Relaxed structures from a DFT study of N2O adsorbed on amorphous Al2O3 with 7.2 F per nm²

They can include metastable forms and reference structures, such as a clean host or a free molecule. Learned potentials proposed many of the starting structures, and made any amorphous part.

A slab (Al36F8H6N2O54), relaxed in r2SCAN+rVV10 with the first 52 atoms held:
106
Lattice="10.3634 0 0 -0.0736 10.699 0 0 0 28" pbc="T T F"
H 0.559 4.656 5
H 9.607 0.713 5.199
H 5.632 10.403 5.731
O 0.467 5.129 5.829
O 9.748 10.666 5.761
H 9.216 6.821 6.071
O 5.081 10.394 6.52
H 5.85 3.325 6.611
H 1.074 0.032 6.696
O 8.667 6.339 6.703
O 9.895 2.857 6.856
O 7.309 9.059 6.923
O 7.394 1.112 7.008
O 5.21 2.731 7.013
O 2.407 3.369 7.13
Al 9.449 4.684 7.081
Al 1.776 5.05 7.104
O 2.843 6.349 7.106
Al 8.641 10.293 7.097
O 1.708 0.529 7.281
Al 1.059 2.227 7.485
Al 5.694 1.061 7.626
O 7.882 4.029 7.639
O 9.609 8.793 7.656
Al 8.473 2.212 7.85
Al 5.698 9.097 7.78
Al 8.071 7.673 7.858
O 3.776 9.044 8.201
Al 3.864 3.176 8.336
O 0.419 4.942 8.326
O 9.387 0.712 8.424
Al 3.141 7.388 8.432
O 4.031 1.361 8.509
O 6.329 7.542 8.528
Al 2.936 10.63 8.5
O 5.972 10.427 8.972
Al 6.879 4.149 9.114
O 0.801 2.328 9.245
O 5.134 4.168 9.174
Al 10.305 8.272 9.16
O 1.593 7.613 9.329
O 9.011 7.104 9.36
O 7.605 2.534 9.503
O 2.728 4.054 9.619
Al 0.226 0.58 9.739
O 4.096 6.629 9.674
Al 0.954 4.024 9.782
O 1.936 10.629 9.955
O 7.274 5.504 10.122
Al 5.875 6.843 10.183
O 9.971 9.604 10.252
Al 4.009 4.947 10.604
Al 8.878 5.943 10.705
Al 5.892 10.092 10.682
O 10.068 4.607 10.89
Al 8.132 1.84 11.044
Al 1.988 7.237 11.041
O 9.812 1.268 11.226
O 6.342 8.377 11.209
O 7.015 0.559 11.469
O 2.482 5.627 11.53
O 5.215 5.715 11.643
O 0.304 7.431 11.652
Al 2.602 10.426 11.686
O 4.459 10.548 11.658
Al 10.074 9.138 11.902
O 2.768 8.525 11.98
O 8.052 3.241 12.111
O 2.301 1.425 12.329
O 5.221 2.49 12.301
O 8.611 5.897 12.533
O 0.901 10.178 12.587
Al 9.558 4.27 12.712
Al 0.452 1.198 12.75
Al 5.747 0.69 12.939
F 0.433 3.003 12.925
O 8.838 8.504 12.94
Al 7.053 8.489 12.956
Al 3.618 2.326 13.051
Al 6.637 3.16 13.196
Al 2.264 5.221 13.269
Al 9.973 6.96 13.348
Al 5.135 5.947 13.379
O 0.553 5.43 13.474
O 3.225 3.877 13.584
Al 2.762 8.137 13.722
O 6.594 9.993 13.681
O 6.486 7.055 13.807
O 3.47 6.519 13.856
O 9.521 1.171 14.038
O 6.178 4.644 13.996
F 4.272 1.03 14.058
O 6.825 1.676 14.076
F 1.06 7.873 14.153
Al 7.674 5.639 14.266
O 8.719 4.087 14.398
Al 7.922 0.391 14.666
F 3.426 9.303 14.655
F 9.005 6.728 14.857
Al 9.407 2.62 15.144
F 8.268 9.851 15.705
F 0.497 2.958 15.854
F 8.293 1.757 16.129
O 7.114 5.759 16.294
N 7.425 6.708 16.966
N 7.691 7.574 17.616

A slab (Al36F8H6N2O54), relaxed in r2SCAN+rVV10 with the first 52 atoms held:
106
Lattice="10.3634 0 0 -0.0736 10.699 0 0 0 28" pbc="T T F"
H 0.559 4.656 5
H 9.607 0.713 5.199
H 5.632 10.403 5.731
O 0.467 5.129 5.829
O 9.748 10.666 5.761
H 9.216 6.821 6.071
O 5.081 10.394 6.52
H 5.85 3.325 6.611
H 1.074 0.032 6.696
O 8.667 6.339 6.703
O 9.895 2.857 6.856
O 7.309 9.059 6.923
O 7.394 1.112 7.008
O 5.21 2.731 7.013
O 2.407 3.369 7.13
Al 9.449 4.684 7.081
Al 1.776 5.05 7.104
O 2.843 6.349 7.106
Al 8.641 10.293 7.097
O 1.708 0.529 7.281
Al 1.059 2.227 7.485
Al 5.694 1.061 7.626
O 7.882 4.029 7.639
O 9.609 8.793 7.656
Al 8.473 2.212 7.85
Al 5.698 9.097 7.78
Al 8.071 7.673 7.858
O 3.776 9.044 8.201
Al 3.864 3.176 8.336
O 0.419 4.942 8.326
O 9.387 0.712 8.424
Al 3.141 7.388 8.432
O 4.031 1.361 8.509
O 6.329 7.542 8.528
Al 2.936 10.63 8.5
O 5.972 10.427 8.972
Al 6.879 4.149 9.114
O 0.801 2.328 9.245
O 5.134 4.168 9.174
Al 10.305 8.272 9.16
O 1.593 7.613 9.329
O 9.011 7.104 9.36
O 7.605 2.534 9.503
O 2.728 4.054 9.619
Al 0.226 0.58 9.739
O 4.096 6.629 9.674
Al 0.954 4.024 9.782
O 1.936 10.629 9.955
O 7.274 5.504 10.122
Al 5.875 6.843 10.183
O 9.971 9.604 10.252
Al 4.009 4.947 10.604
Al 8.878 5.944 10.705
Al 5.893 10.091 10.682
O 10.068 4.607 10.889
Al 8.132 1.84 11.043
Al 1.988 7.237 11.041
O 9.811 1.268 11.227
O 6.342 8.376 11.212
O 7.014 0.56 11.469
O 2.483 5.626 11.53
O 5.215 5.715 11.642
O 0.305 7.431 11.653
Al 2.602 10.426 11.685
O 4.459 10.548 11.658
Al 10.075 9.137 11.902
O 2.769 8.525 11.979
O 8.052 3.24 12.111
O 2.3 1.425 12.328
O 5.22 2.491 12.3
O 8.611 5.899 12.531
O 0.901 10.178 12.587
Al 9.558 4.273 12.71
Al 0.451 1.198 12.75
Al 5.747 0.69 12.939
F 0.43 3.003 12.926
O 8.839 8.507 12.941
Al 3.617 2.327 13.05
Al 7.054 8.488 12.961
Al 6.636 3.161 13.194
Al 2.264 5.22 13.269
Al 5.136 5.948 13.376
Al 9.973 6.96 13.35
O 0.554 5.43 13.472
O 3.223 3.876 13.587
Al 2.763 8.137 13.721
O 6.597 9.995 13.682
O 6.486 7.053 13.81
O 3.472 6.519 13.856
O 9.521 1.172 14.041
O 6.177 4.645 13.995
F 4.271 1.03 14.057
O 6.823 1.679 14.078
F 1.062 7.873 14.153
Al 7.677 5.641 14.272
O 8.722 4.09 14.397
Al 7.919 0.395 14.665
F 3.425 9.303 14.654
F 9.007 6.729 14.854
Al 9.414 2.625 15.14
F 8.256 9.878 15.731
F 0.505 2.964 15.848
F 8.294 1.789 16.136
N 7.175 5.765 16.37
N 7.175 6.215 17.401
O 7.153 6.65 18.478

A slab (Al36F8H6N2O54), relaxed in r2SCAN+rVV10 with the first 52 atoms held:
106
Lattice="10.3634 0 0 -0.0736 10.699 0 0 0 28" pbc="T T F"
H 0.559 4.656 5
H 9.607 0.713 5.199
H 5.632 10.403 5.731
O 0.467 5.129 5.829
O 9.748 10.666 5.761
H 9.216 6.821 6.071
O 5.081 10.394 6.52
H 5.85 3.325 6.611
H 1.074 0.032 6.696
O 8.667 6.339 6.703
O 9.895 2.857 6.856
O 7.309 9.059 6.923
O 7.394 1.112 7.008
O 5.21 2.731 7.013
O 2.407 3.369 7.13
Al 9.449 4.684 7.081
Al 1.776 5.05 7.104
O 2.843 6.349 7.106
Al 8.641 10.293 7.097
O 1.708 0.529 7.281
Al 1.059 2.227 7.485
Al 5.694 1.061 7.626
O 7.882 4.029 7.639
O 9.609 8.793 7.656
Al 8.473 2.212 7.85
Al 5.698 9.097 7.78
Al 8.071 7.673 7.858
O 3.776 9.044 8.201
Al 3.864 3.176 8.336
O 0.419 4.942 8.326
O 9.387 0.712 8.424
Al 3.141 7.388 8.432
O 4.031 1.361 8.509
O 6.329 7.542 8.528
Al 2.936 10.63 8.5
O 5.972 10.427 8.972
Al 6.879 4.149 9.114
O 0.801 2.328 9.245
O 5.134 4.168 9.174
Al 10.305 8.272 9.16
O 1.593 7.613 9.329
O 9.011 7.104 9.36
O 7.605 2.534 9.503
O 2.728 4.054 9.619
Al 0.226 0.58 9.739
O 4.096 6.629 9.674
Al 0.954 4.024 9.782
O 1.936 10.629 9.955
O 7.274 5.504 10.122
Al 5.875 6.843 10.183
O 9.971 9.604 10.252
Al 4.009 4.947 10.604
Al 8.878 5.943 10.705
Al 5.892 10.092 10.682
O 10.068 4.607 10.889
Al 8.132 1.84 11.044
Al 1.988 7.237 11.041
O 9.812 1.268 11.226
O 6.342 8.377 11.209
O 7.015 0.559 11.469
O 2.482 5.627 11.53
O 5.215 5.715 11.643
O 0.304 7.431 11.652
Al 2.602 10.426 11.686
O 4.459 10.549 11.658
Al 10.074 9.138 11.902
O 2.768 8.525 11.98
O 8.052 3.241 12.11
O 2.301 1.425 12.328
O 5.221 2.49 12.3
O 8.612 5.897 12.532
O 0.901 10.178 12.587
Al 9.559 4.27 12.711
Al 0.452 1.198 12.75
Al 5.748 0.69 12.939
F 0.433 3.003 12.925
O 8.839 8.504 12.94
Al 7.053 8.489 12.956
Al 3.618 2.326 13.051
Al 6.637 3.16 13.196
Al 2.264 5.221 13.269
Al 9.973 6.96 13.348
Al 5.135 5.947 13.379
O 0.553 5.43 13.473
O 3.225 3.877 13.583
Al 2.762 8.137 13.722
O 6.595 9.994 13.681
O 6.487 7.055 13.807
O 3.471 6.519 13.856
O 9.521 1.171 14.039
O 6.178 4.644 13.996
F 4.272 1.03 14.057
O 6.825 1.676 14.075
F 1.06 7.873 14.153
Al 7.675 5.639 14.265
O 8.72 4.087 14.398
Al 7.922 0.392 14.666
F 3.425 9.304 14.654
F 9.006 6.727 14.856
Al 9.407 2.62 15.143
F 8.264 9.852 15.709
F 0.497 2.959 15.854
F 8.293 1.759 16.129
O 7.115 5.755 16.294
N 7.452 6.687 16.978
N 7.741 7.536 17.64

A slab (Al36F8H6N2O54), relaxed in r2SCAN+rVV10 with the first 52 atoms held:
106
Lattice="10.3634 0 0 -0.0736 10.699 0 0 0 28" pbc="T T F"
H 0.559 4.656 5
H 9.607 0.713 5.199
H 5.632 10.403 5.731
O 0.467 5.129 5.829
O 9.748 10.666 5.761
H 9.216 6.821 6.071
O 5.081 10.394 6.52
H 5.85 3.325 6.611
H 1.074 0.032 6.696
O 8.667 6.339 6.703
O 9.895 2.857 6.856
O 7.309 9.059 6.923
O 7.394 1.112 7.008
O 5.21 2.731 7.013
O 2.407 3.369 7.13
Al 9.449 4.684 7.081
Al 1.776 5.05 7.104
O 2.843 6.349 7.106
Al 8.641 10.293 7.097
O 1.708 0.529 7.281
Al 1.059 2.227 7.485
Al 5.694 1.061 7.626
O 7.882 4.029 7.639
O 9.609 8.793 7.656
Al 8.473 2.212 7.85
Al 5.698 9.097 7.78
Al 8.071 7.673 7.858
O 3.776 9.044 8.201
Al 3.864 3.176 8.336
O 0.419 4.942 8.326
O 9.387 0.712 8.424
Al 3.141 7.388 8.432
O 4.031 1.361 8.509
O 6.329 7.542 8.528
Al 2.936 10.63 8.5
O 5.972 10.427 8.972
Al 6.879 4.149 9.114
O 0.801 2.328 9.245
O 5.134 4.168 9.174
Al 10.305 8.272 9.16
O 1.593 7.613 9.329
O 9.011 7.104 9.36
O 7.605 2.534 9.503
O 2.728 4.054 9.619
Al 0.226 0.58 9.739
O 4.096 6.629 9.674
Al 0.954 4.024 9.782
O 1.936 10.629 9.955
O 7.274 5.504 10.122
Al 5.875 6.843 10.183
O 9.971 9.604 10.252
Al 4.009 4.947 10.604
Al 8.878 5.943 10.706
Al 5.891 10.093 10.682
O 10.068 4.606 10.89
Al 8.132 1.841 11.045
Al 1.989 7.237 11.041
O 9.811 1.267 11.227
O 6.342 8.377 11.21
O 7.014 0.561 11.469
O 2.484 5.627 11.53
O 5.216 5.714 11.642
O 0.305 7.431 11.652
Al 2.601 10.427 11.686
O 4.459 10.55 11.658
Al 10.074 9.137 11.902
O 2.769 8.525 11.98
O 8.052 3.24 12.114
O 2.299 1.425 12.329
O 5.22 2.491 12.303
O 8.611 5.898 12.532
O 0.901 10.177 12.588
Al 9.557 4.272 12.713
Al 0.449 1.197 12.752
Al 5.747 0.691 12.939
F 0.427 3.001 12.931
O 8.839 8.506 12.94
Al 7.054 8.489 12.957
Al 3.617 2.326 13.052
Al 6.637 3.161 13.199
Al 2.265 5.22 13.269
Al 9.974 6.959 13.347
Al 5.136 5.947 13.376
O 0.554 5.429 13.472
O 3.223 3.875 13.587
Al 2.764 8.136 13.721
O 6.595 9.994 13.681
O 6.486 7.055 13.807
O 3.473 6.518 13.856
O 9.519 1.167 14.043
O 6.177 4.646 13.999
F 4.271 1.029 14.058
O 6.823 1.677 14.08
F 1.063 7.872 14.152
Al 7.676 5.642 14.276
O 8.718 4.089 14.402
Al 7.917 0.392 14.671
F 3.428 9.3 14.657
F 9.013 6.729 14.852
Al 9.409 2.621 15.144
F 8.242 9.862 15.732
F 0.5 2.957 15.852
F 8.292 1.771 16.134
N 7.149 5.87 16.367
N 7.149 6.593 17.233
O 7.129 7.307 18.147

A slab (Al36F8H6N2O54), relaxed in r2SCAN+rVV10 with the first 52 atoms held:
106
Lattice="10.3634 0 0 -0.0736 10.699 0 0 0 28" pbc="T T F"
H 0.559 4.656 5
H 9.607 0.713 5.199
H 5.632 10.403 5.731
O 0.467 5.129 5.829
O 9.748 10.666 5.761
H 9.216 6.821 6.071
O 5.081 10.394 6.52
H 5.85 3.325 6.611
H 1.074 0.032 6.696
O 8.667 6.339 6.703
O 9.895 2.857 6.856
O 7.309 9.059 6.923
O 7.394 1.112 7.008
O 5.21 2.731 7.013
O 2.407 3.369 7.13
Al 9.449 4.684 7.081
Al 1.776 5.05 7.104
O 2.843 6.349 7.106
Al 8.641 10.293 7.097
O 1.708 0.529 7.281
Al 1.059 2.227 7.485
Al 5.694 1.061 7.626
O 7.882 4.029 7.639
O 9.609 8.793 7.656
Al 8.473 2.212 7.85
Al 5.698 9.097 7.78
Al 8.071 7.673 7.858
O 3.776 9.044 8.201
Al 3.864 3.176 8.336
O 0.419 4.942 8.326
O 9.387 0.712 8.424
Al 3.141 7.388 8.432
O 4.031 1.361 8.509
O 6.329 7.542 8.528
Al 2.936 10.63 8.5
O 5.972 10.427 8.972
Al 6.879 4.149 9.114
O 0.801 2.328 9.245
O 5.134 4.168 9.174
Al 10.305 8.272 9.16
O 1.593 7.613 9.329
O 9.011 7.104 9.36
O 7.605 2.534 9.503
O 2.728 4.054 9.619
Al 0.226 0.58 9.739
O 4.096 6.629 9.674
Al 0.954 4.024 9.782
O 1.936 10.629 9.955
O 7.274 5.504 10.122
Al 5.875 6.843 10.183
O 9.971 9.604 10.252
Al 4.009 4.947 10.604
Al 8.883 5.941 10.691
Al 5.888 10.094 10.682
O 10.069 4.608 10.884
Al 8.129 1.838 11.045
Al 1.983 7.242 11.045
O 9.811 1.27 11.224
O 6.339 8.378 11.206
O 7.017 0.552 11.473
O 2.474 5.63 11.528
O 5.211 5.705 11.651
O 0.302 7.431 11.662
Al 2.601 10.429 11.689
O 4.458 10.552 11.66
Al 10.068 9.137 11.905
O 2.763 8.528 11.988
O 8.047 3.249 12.098
O 2.305 1.425 12.336
O 5.231 2.494 12.306
O 8.615 5.895 12.508
O 0.895 10.18 12.587
Al 9.57 4.26 12.694
Al 0.451 1.202 12.751
Al 5.753 0.69 12.946
F 0.455 3.014 12.897
O 8.831 8.49 12.937
Al 7.045 8.493 12.954
Al 3.625 2.332 13.05
Al 6.646 3.159 13.208
Al 2.252 5.226 13.268
Al 5.103 5.933 13.391
Al 9.964 6.969 13.373
O 0.54 5.434 13.479
O 3.248 3.899 13.561
Al 2.744 8.146 13.732
O 6.581 9.986 13.695
O 6.475 7.039 13.771
O 3.449 6.527 13.862
O 9.522 1.198 14.027
O 6.177 4.647 14.025
F 4.277 1.039 14.061
O 6.838 1.675 14.071
Al 7.679 5.643 14.121
F 1.04 7.879 14.17
O 8.699 4.083 14.369
Al 7.919 0.397 14.703
F 3.407 9.325 14.653
F 8.925 6.685 14.862
Al 9.403 2.63 15.136
F 8.409 9.806 15.606
F 0.495 2.994 15.825
F 8.307 1.735 16.125
O 5.876 10.683 16.418
N 5.746 9.512 16.514
N 5.621 8.4 16.605
